Relaxed structures: amorphous Si53Al34Y13 oxide

A learned potential made each cell by melting and quenching, and DFT then relaxed it at 0 K.

A cell of the glass, with its volume free (Al13O65Si19Y5), relaxed in r2SCAN+rVV10:
102
Lattice="10.9607 0 0 0 10.9607 0 0 0 10.9607" pbc="T T T"
O 9.124 0.695 0.511
O 1.989 2.136 0.604
Al 2.296 3.866 0.684
O 3.88 0.326 0.764
Si 5.053 1.536 0.886
O 1.556 7.547 1.009
O 10.463 8.984 0.961
O 6.456 0.861 1.108
O 10.32 3.735 1.232
Si 6.543 5.163 1.231
O 6.844 6.75 1.328
Y 8.272 8.523 1.329
O 7.74 4.103 1.354
O 2.557 5.12 1.876
O 4.442 2.527 2.035
Si 9.373 0.702 2.112
Si 2.508 6.705 2.071
Si 9.029 3.615 2.214
O 3.941 7.471 2.266
O 9.747 7.072 2.435
Al 0.293 8.209 2.417
O 5.622 5.112 2.602
O 6.194 8.881 2.641
O 10.871 0.65 2.681
O 8.767 2.119 2.735
O 1.868 9.576 2.744
Y 4.002 9.775 2.718
O 8.488 10.41 2.722
Al 5.83 7.111 2.819
O 1.445 7.014 3.435
O 9.194 4.637 3.46
O 5.298 0.708 3.629
Si 4.367 2.035 3.601
Si 9.02 6.238 3.613
Al 0.728 10.506 3.694
O 7.463 6.681 3.823
O 2.915 1.344 3.959
O 10.669 9.069 3.966
Y 6.885 10.327 4.173
Al 5.4 4.83 4.347
O 4.613 3.301 4.529
O 5.027 6.636 4.481
O 4.94 9.269 4.872
O 9.621 6.672 5.065
Si 1.622 6.896 5.121
O 1.224 0.043 5.339
Si 2.097 1.445 5.375
O 2.914 7.796 5.404
Al 10.035 8.393 5.438
O 1.638 5.372 5.454
Si 4.505 7.85 5.455
O 8.143 8.813 5.527
O 1.357 2.806 5.562
O 6.42 4.856 5.742
Y 7.567 6.648 6.239
O 0.64 7.778 6.215
O 7.568 0.114 6.551
Al 1.071 4.209 6.65
O 3.038 1.198 6.743
O 5.094 7.479 6.937
O 9.989 9.622 6.87
Si 8.368 9.699 6.904
O 7.243 2.631 7.03
O 10.499 3.564 7.256
Al 6.45 4.104 7.324
Y 1.36 9.966 7.589
Si 7.744 1.324 7.717
O 9.397 6.922 7.73
O 9.357 1.215 7.878
Al 0.149 7.096 7.923
O 2.319 3.556 7.985
O 1.031 5.629 7.978
O 3.196 9.017 7.983
O 7.498 8.97 8.036
O 0.889 1.335 8.105
Si 2.452 1.945 8.077
O 7.352 5.404 8.068
Si 10.478 2.306 8.215
O 5.088 3.887 8.353
Si 4.179 7.794 8.352
O 3.425 6.478 8.855
O 7.152 0.952 9.144
Al 2.322 5.101 9.084
Al 8.555 6.125 9.074
O 0.589 8.367 9.086
O 3.085 1.235 9.364
O 5.369 8.236 9.395
Si 6.932 8.585 9.523
O 10.354 2.752 9.762
Si 4.949 3.882 9.928
O 9.534 5.26 10.149
O 7.91 7.422 10.051
O 3.426 4.274 10.322
O 5.165 2.402 10.515
O 1.106 4.63 10.507
Si 10.513 4.114 10.618
O 7.232 9.704 10.644
O 1.638 10.411 10.583
Al 7.555 0.484 10.761
Si 2.502 0.784 10.849
O 5.885 4.905 10.753
Al 0.837 8.844 10.796

A cell of the glass, with its volume free (Al12O64Si20Y4), relaxed in r2SCAN+rVV10:
100
Lattice="11.0876 0 0 0 11.0876 0 0 0 11.0876" pbc="T T T"
O 9.046 7.396 0
O 0.263 8.814 0.042
O 8.998 2.35 0.072
Si 3.174 0.726 0.486
O 9.088 4.876 0.66
Si 1.059 7.536 0.653
O 6.166 1.315 0.801
O 4.174 5.621 0.826
O 9.12 9.844 0.902
Al 7.027 10.736 0.87
Si 9.455 3.398 1.208
O 3.154 10.437 1.28
O 0.062 3.126 1.409
Al 9.477 6.4 1.408
O 2.446 7.872 1.375
O 6.147 9.36 1.433
O 3.712 1.88 1.56
O 0.033 6.878 1.726
Si 5.253 1.879 2.049
Al 3.512 6.471 2.161
O 10.557 0.506 2.396
Si 9.424 10.503 2.35
O 5.713 3.346 2.491
O 7.889 0.031 2.552
Al 2.942 9.262 2.555
O 9.082 2.957 2.696
O 6.826 7.134 2.804
O 4.322 8.021 2.811
Si 5.909 8.483 2.756
Al 10.632 2.139 2.949
O 2.131 5.686 2.953
O 9.21 6.28 3.141
O 5.419 0.88 3.305
O 9.735 9.297 3.406
O 4.461 5.32 3.719
O 1.586 8.625 3.699
Si 5.678 4.246 3.829
Si 7.762 6.346 3.879
O 7.118 4.887 4.047
Y 0.421 6.714 3.963
Al 6.741 10.952 3.951
O 6.254 9.324 4.066
O 3.036 10.509 4.146
O 0.307 2.279 4.43
Al 2.848 4.869 4.361
O 2.738 3.123 4.706
Si 1.828 9.718 4.928
Si 10.007 9.698 4.98
O 5.336 3.293 5.125
O 0.352 10.415 5.15
O 8.749 10.698 5.246
Y 4.175 1.208 5.258
O 1.748 5.674 5.431
O 7.958 6.961 5.355
Si 1.439 2.455 5.531
O 6.4 0.448 5.6
O 10.322 5.772 5.841
O 10.107 8.295 5.777
O 2.133 1.133 6.203
O 2.241 8.912 6.246
Si 9.279 6.944 6.324
Si 7.824 0.379 6.399
O 8.373 1.84 6.64
Al 0.672 5.066 6.668
O 0.928 3.35 6.762
Si 5.133 3.767 6.755
O 4.373 5.173 6.858
O 4.303 2.435 7.263
O 6.621 4.028 7.273
O 4.362 7.968 7.549
Si 3.052 8.879 7.681
O 7.807 10.469 7.656
Al 7.606 2.778 7.877
O 8.987 6.869 7.862
Al 4.808 6.387 8.102
O 3.203 10.432 8.09
O 0.985 5.713 8.199
Y 2.67 1.319 8.445
O 2.115 8.055 8.762
O 8.841 3.599 8.856
O 6.721 1.79 8.956
O 9.418 0.925 9.069
O 6.199 6.262 9.085
Si 8.408 10.724 9.134
Si 1.943 6.497 9.163
O 3.483 5.802 9.351
Y 8.11 5.79 9.43
O 9.439 9.465 9.401
Si 9.653 2.412 9.65
O 0.111 2.801 9.693
O 4.131 0.948 10.231
Al 5.6 1.974 10.203
O 5.045 3.646 10.315
O 7.32 10.661 10.285
O 1.269 6.411 10.627
O 2.476 3.856 10.741
Si 3.855 4.683 10.659
Si 9.756 8.857 10.834
O 1.752 1.192 10.953
Al 1.148 2.844 11.082

A cell of the glass, with its volume free (Al13O65Si19Y5), relaxed in r2SCAN+rVV10:
102
Lattice="11.0271 0 0 0 11.0271 0 0 0 11.0271" pbc="T T T"
O 5.869 3.25 0.002
O 2.77 3.073 0.172
O 3.056 5.864 0.245
O 9.946 1.741 0.337
Si 10.212 5.404 0.254
O 10.496 10.207 0.282
Y 4.605 7.574 0.355
Al 1.606 9.702 0.47
O 5.942 5.603 0.66
O 4.606 0.484 0.834
O 0.583 4.861 0.84
Al 6.992 9.414 0.77
O 8.024 10.83 0.948
Si 9.529 0.319 1.044
O 7.912 7.933 0.953
O 1.975 0.234 1.258
Si 6.082 4.081 1.386
O 1.17 8.367 1.501
Y 1.016 2.621 1.647
O 9.389 5.869 1.715
Si 3.476 0.368 1.946
O 7.532 3.766 1.932
O 5.755 9.005 1.977
Y 1.975 6.252 2.11
Si 8.683 7.385 2.213
O 10.209 0.543 2.479
O 3.825 7.526 2.536
O 4.997 3.847 2.571
O 2.361 4.129 2.671
Al 8.886 4.382 2.706
O 3.289 1.771 2.758
O 9.692 8.454 2.8
O 10.339 3.517 3.018
Al 0.362 8.597 3.038
O 3.687 10.191 3.002
Si 4.602 8.847 3.117
Si 3.621 3.29 3.219
O 7.821 6.767 3.472
O 0.866 7.12 3.795
Si 10.956 0.272 3.91
O 0.846 10.015 3.871
O 0.765 1.649 4.143
O 8.146 4.51 4.427
O 7.794 1.771 4.593
Al 0.047 3.171 4.629
O 5.068 8.76 4.686
O 3.56 3.328 4.831
O 0.996 4.61 4.871
O 9.744 11.021 4.948
Si 8.179 6.171 4.955
O 7.2 10.145 5.036
Al 0.397 6.233 5.185
Si 8.223 0.336 5.283
Si 8.282 3.126 5.373
O 9.71 6.366 5.381
O 9.806 3.019 5.802
Si 5.763 9.776 5.769
Al 2.502 4.513 5.897
O 4.969 0.1 6.104
O 7.084 6.498 6.051
O 1.852 6.4 6.249
O 7.263 3.395 6.569
Y 4.057 2.019 6.702
O 1.729 3.165 6.791
O 3.986 4.676 6.83
O 8.2 0.605 6.871
O 6.11 8.919 7.257
O 1.968 8.866 7.643
Al 6.896 7.169 7.65
Si 1.727 7.271 7.653
O 0.17 6.843 7.991
Si 7.016 3.161 8.138
O 5.652 2.316 8.248
Al 4.17 5.688 8.177
Si 8.279 0.632 8.44
Si 1.55 2.971 8.396
O 8.464 7.134 8.371
O 2.822 1.949 8.612
O 2.917 6.77 8.605
O 8.271 2.26 8.841
O 5.639 6.509 8.761
O 4.204 10.6 8.833
O 0.121 2.501 8.907
O 7.157 4.524 8.898
Si 9.943 7.327 8.912
Al 5.771 9.832 8.859
O 9.74 0.335 9.032
O 10.161 8.919 8.997
Al 2.736 9.659 9.011
O 7.047 10.972 9.116
O 1.778 4.407 9.188
O 4.267 4.504 9.536
Si 10.675 10.234 9.674
O 1.25 10.439 9.709
Al 9.752 2.691 9.888
Al 5.947 4.917 10.037
Y 4.429 1.74 10.154
Si 2.836 4.507 10.427
O 10.243 6.746 10.405
O 6.028 8.949 10.352
O 9.413 4.249 10.545
O 2.986 8.931 10.635

A cell of the glass, with its volume free (Al11O62Si19Y5), relaxed in r2SCAN+rVV10:
97
Lattice="10.9642 0 0 0 10.9642 0 0 0 10.9642" pbc="T T T"
Si 5.301 0.673 0.156
O 4.664 7.798 0.529
O 10.179 8.438 0.514
O 3.71 0.988 0.689
O 9.539 1.081 0.671
Y 2.19 4.605 0.8
O 1.193 0.74 0.882
O 2.815 9.577 0.898
Y 7.827 5.143 1.029
O 6.53 0.895 1.088
O 4.391 5.489 1.416
Si 2.562 0.083 1.512
Si 10.738 0.749 1.682
Si 4.998 6.969 1.84
O 3.499 3.256 1.877
O 6.28 3.649 1.865
O 6.609 6.809 2.013
O 0.671 4.018 2.141
Si 10.077 8.693 2.123
Si 4.761 4.101 2.306
Al 6.79 1.971 2.435
O 10.607 10.24 2.422
O 0.214 7.629 2.654
O 8.655 8.587 2.824
O 8.7 5.817 3.018
O 2.55 0.064 3.088
O 0.072 1.591 3.075
O 8.245 2.179 3.301
O 4.391 7.407 3.251
O 5.39 1.564 3.384
Al 7.698 7.246 3.376
Si 0.503 3.172 3.471
O 4.789 4.727 3.825
O 2.027 6.285 3.985
Si 0.747 7.232 4.144
Al 3.718 6.141 4.255
O 1.839 3.022 4.398
O 10.246 3.677 4.402
Al 9.447 5.254 4.512
Y 1.02 10.806 4.482
O 0.907 8.691 4.89
Si 5.466 1.573 4.967
Al 8.453 2.753 4.957
O 10.547 6.512 5.023
O 7.064 7.251 5.018
O 8.113 4.513 5.355
O 6.695 2.496 5.479
O 5.577 0.089 5.582
O 4.238 2.498 5.565
Si 2.625 2.569 5.748
Y 6.003 4.564 5.87
O 2.103 1.03 6.012
O 3.99 5.758 5.967
O 9.214 1.821 6.253
Si 7.351 7.697 6.584
O 8.891 7.857 6.92
O 2.413 3.509 7.016
Y 10.931 8.326 6.967
O 6.658 9.121 6.992
O 10.784 10.773 6.962
O 1.666 6.844 7.134
O 4.024 7.974 7.089
Si 5.951 10.576 7.099
Si 3.285 6.53 7.212
O 6.689 6.358 7.428
O 1.983 9.652 7.377
Si 10.012 1.196 7.457
Al 1.521 0.404 7.607
O 4.524 10.391 7.845
O 6.684 0.814 7.885
O 0.427 2.013 7.881
Si 3.439 9.226 7.923
O 6.282 3.882 8.088
O 8.692 4.886 8.336
Al 1.449 3.368 8.44
Si 7.146 5.239 8.608
O 3.244 5.888 8.701
Al 6.491 2.257 8.836
O 0.576 4.862 8.752
O 9.355 0.946 8.931
Al 1.524 6.378 8.937
O 2.454 0.753 8.999
O 0.072 7.56 9.091
O 3.228 8.688 9.45
Al 9.952 4.718 9.457
O 5.067 1.795 9.892
Al 3.243 1.799 10.039
O 2.365 3.28 9.985
O 7.658 2.466 10.138
O 6.871 5.58 10.141
Si 9.165 1.901 10.244
O 10.112 3.204 10.291
O 5.145 10.128 10.601
Si 10.778 7.179 10.66
O 9.728 5.913 10.79
Si 3.948 9.046 10.833
O 1.328 6.518 10.851

A cell of the glass, with its volume free (Al13O65Si19Y5), relaxed in r2SCAN+rVV10:
102
Lattice="11.0075 0 0 0 11.0075 0 0 0 11.0075" pbc="T T T"
Al 0.659 4.119 0.108
O 2.731 7.386 0.119
O 4.438 2.491 0.462
O 10.121 0.567 0.585
O 2.324 3.966 0.581
Al 9.493 9.827 0.626
Y 5.684 5.07 0.734
Si 8.032 7.287 0.717
O 6.678 1.148 0.914
O 9.415 6.576 1.111
O 8.056 8.902 1.141
Y 2.337 10.119 1.13
Si 2.991 2.683 1.243
O 1.956 1.409 1.264
O 6.704 6.78 1.567
O 10.862 9.342 1.598
O 10.845 3.996 1.708
Si 3.21 7.363 1.67
O 4.155 8.673 1.82
Al 10.027 5.471 2.339
O 3.949 5.968 2.257
Y 0.033 1.792 2.43
O 1.822 7.634 2.413
O 6.263 3.605 2.464
Al 6.941 1.151 2.614
O 3.406 2.969 2.773
Y 6.327 8.612 2.818
O 8.377 2.167 2.987
O 8.571 4.861 2.995
Si 0.049 9.822 3.144
O 1.446 10.591 3.122
Si 7.683 3.642 3.35
O 7.321 10.634 3.382
Al 4.917 3.092 3.578
O 10 11.002 3.583
O 0.023 5.9 3.748
O 5.572 1.456 3.786
O 8.034 7.745 3.82
Si 3.921 5.767 3.962
Al 1.231 7.211 4.003
O 10.698 8.538 4.135
O 4.716 9.646 4.324
O 4.648 7.183 4.367
O 0.983 2.188 4.526
O 4.691 4.514 4.518
O 2.393 5.788 4.492
Al 8.563 0.007 4.595
Si 9.19 8.071 4.839
Al 4.968 0.247 4.946
O 7.224 3.576 4.885
O 2.252 8.368 4.92
Si 3.83 8.459 5.037
Y 0.828 4.345 5.22
O 3.411 0.892 5.304
O 8.548 9.475 5.581
Si 1.995 1.527 5.658
O 8.502 1.283 5.843
O 9.647 7.029 5.911
Al 8.329 3.086 6.104
O 9.707 4.131 6.175
O 6.247 10.888 6.18
O 2.358 2.945 6.472
O 4.256 8.473 6.598
O 1.192 0.597 6.721
Al 7.173 9.364 6.795
Al 9.86 5.726 6.997
Al 7.284 0.98 7.171
O 0.607 5.487 7.212
O 7.312 2.688 7.559
O 10.47 9.964 7.639
O 7.156 7.915 7.654
O 4.683 3.447 7.787
Si 3.162 3.05 7.942
Si 0.955 10.563 7.939
Si 3.69 9.109 7.962
O 2.087 9.413 7.987
O 4.418 10.542 8.048
O 7.833 10.512 7.998
O 6.616 5.426 8.251
O 9.077 6.152 8.421
Al 6.219 3.799 8.488
O 2.437 6.624 8.635
Si 7.57 6.658 8.613
O 3.081 1.627 8.715
O 2.226 4.063 8.727
Si 1.356 5.423 8.67
Si 9.311 10.393 8.695
O 9.458 0.98 9.076
O 4.264 8.246 9.188
Si 4.124 0.525 9.293
O 0.828 0.19 9.478
O 5.627 1.179 9.481
Si 3.54 6.926 9.778
O 0.453 5.419 9.982
O 9.386 9.451 9.957
Si 10.677 1.191 10.149
O 4.517 5.757 10.194
O 7.467 7.015 10.218
O 0.082 2.677 10.344
O 6.488 3.438 10.282
O 3.613 10.806 10.601
Si 5.873 2.02 10.856

A cell of the glass, with its volume free (Al12O62Si19Y4), relaxed in r2SCAN+rVV10:
97
Lattice="10.8907 0 0 0 10.8907 0 0 0 10.8907" pbc="T T T"
O 9.493 7.05 0.771
Si 5.162 10.535 0.803
Al 0.462 3.861 0.891
O 4.47 5.592 0.919
Si 2.885 5.904 0.941
Si 6.048 6.051 1.095
O 1.967 4.624 1.22
Si 8.18 3.921 1.401
O 9.734 4.358 1.416
Y 10.43 0.176 1.63
O 6.053 0.604 1.72
O 0.36 8.896 1.695
O 7.019 4.931 1.837
O 4.377 9.522 1.831
Si 9.833 8.118 1.853
O 0.618 2.461 2.026
O 6.116 7.274 2.12
O 8.849 9.432 2.135
O 2.505 6.877 2.21
O 8.146 2.559 2.282
O 1.798 0.299 2.391
Y 2.285 9.092 2.667
Al 6.615 1.816 2.778
O 3.309 2.492 2.771
Si 1.869 1.808 2.947
Al 5.386 8.548 2.927
O 5.677 3.163 3.464
O 9.562 7.57 3.497
Al 2.063 5.824 3.607
O 9.979 0.848 3.676
O 0.527 4.984 3.679
Y 10.087 3.083 3.845
Al 8.362 8.973 3.768
Si 4.103 3.427 3.879
O 3.475 4.898 3.913
O 6.661 9.264 3.895
O 4.015 8.326 4.025
O 6.891 1.185 4.383
O 8.926 4.926 4.404
Al 10.257 6.129 4.388
O 1.472 2.079 4.528
O 0.84 9.684 4.548
O 1.298 7.155 4.618
Al 10.303 10.721 5.046
O 8.651 9.958 5.23
Al 6.724 10.562 5.286
Al 5.98 2.43 5.389
O 4.225 2.804 5.38
Si 1.297 8.495 5.569
Si 4.258 8.568 5.613
O 5.181 9.853 5.841
O 6.963 3.789 6.047
O 9.815 3.145 6.134
Al 8.874 4.637 6.145
Al 1.83 1.496 6.203
O 10.084 6.125 6.222
O 5.019 7.278 6.206
O 2.753 8.703 6.216
O 0.192 0.691 6.367
O 3.188 0.541 6.602
O 5.995 1.067 6.602
O 0.128 8.485 6.671
Al 10.323 1.979 7.317
Si 4.616 0.565 7.383
Si 10.561 7.134 7.466
Si 6.767 4.328 7.574
O 1.167 2.514 7.746
O 8.238 4.992 7.795
O 5.605 5.379 7.83
Si 5.146 6.911 7.78
O 1.044 6.553 8.115
O 9.126 1.381 8.339
O 3.661 6.99 8.379
O 5.018 10.217 8.368
O 4.304 1.735 8.509
O 6.579 3.08 8.517
O 6.176 7.93 8.489
O 9.462 7.377 8.55
O 2.544 4.586 8.75
O 7.735 10.018 8.784
Si 2.383 6.197 8.922
Si 1.619 3.315 9.144
Si 6.241 9.442 9.087
Si 8.509 0.414 9.468
Y 8.667 6.033 9.948
Si 6.694 2.68 10.046
O 0.304 3.714 10.014
Si 4.01 1.854 10.078
O 7.222 1.18 10.165
O 2.49 2.406 10.18
O 6.682 6.297 10.542
O 2.318 6.62 10.485
O 9.608 0.129 10.591
O 5.211 2.794 10.716
O 7.844 3.658 10.693
O 5.972 9.544 10.689
O 4.019 0.46 10.889
